Relaxed crystal structures

Cr3Ga (Pm-3n), relaxed in PBE:
{"group": "Pm-3n", "cell": {"a": 4.592}, "sites": [["Cr", "6c", 0.25, 0, 0.5], ["Ga", "2a", 0, 0, 0]]}

Fe3Ga (Pm-3n), relaxed in PBE:
{"group": "Pm-3n", "cell": {"a": 4.604}, "sites": [["Fe", "6c", 0.25, 0, 0.5], ["Ga", "2a", 0, 0, 0]]}

Fe3Al (Pm-3n), relaxed in PBE:
{"group": "Pm-3n", "cell": {"a": 4.593}, "sites": [["Fe", "6c", 0.25, 0, 0.5], ["Al", "2a", 0, 0, 0]]}

Fe3Zn (Pm-3n), relaxed in PBE:
{"group": "Pm-3n", "cell": {"a": 4.605}, "sites": [["Fe", "6c", 0.25, 0, 0.5], ["Zn", "2a", 0, 0, 0]]}

Fe3Rh (Pm-3n), relaxed in PBE:
{"group": "Pm-3n", "cell": {"a": 4.684}, "sites": [["Fe", "6c", 0.25, 0, 0.5], ["Rh", "2a", 0, 0, 0]]}

Fe3Pt (Pm-3n), relaxed in PBE:
{"group": "Pm-3n", "cell": {"a": 4.729}, "sites": [["Fe", "6c", 0.25, 0, 0.5], ["Pt", "2a", 0, 0, 0]]}

Fe3Pt (Pm-3n), no spin, relaxed in PBE:
{"group": "Pm-3n", "cell": {"a": 4.573}, "sites": [["Fe", "6c", 0.25, 0, 0.5], ["Pt", "2a", 0, 0, 0]]}

Fe3Pt (Pm-3m), no spin, relaxed in PBE:
{"group": "Pm-3m", "cell": {"a": 3.598}, "sites": [["Fe", "3c", 0, 0.5, 0.5], ["Pt", "1a", 0, 0, 0]]}

Fe3Pd (Pm-3n), relaxed in PBE:
{"group": "Pm-3n", "cell": {"a": 4.718}, "sites": [["Fe", "6c", 0.25, 0, 0.5], ["Pd", "2a", 0, 0, 0]]}

Fe3Ge (Pm-3n), relaxed in PBE:
{"group": "Pm-3n", "cell": {"a": 4.616}, "sites": [["Fe", "6c", 0.25, 0, 0.5], ["Ge", "2a", 0, 0, 0]]}
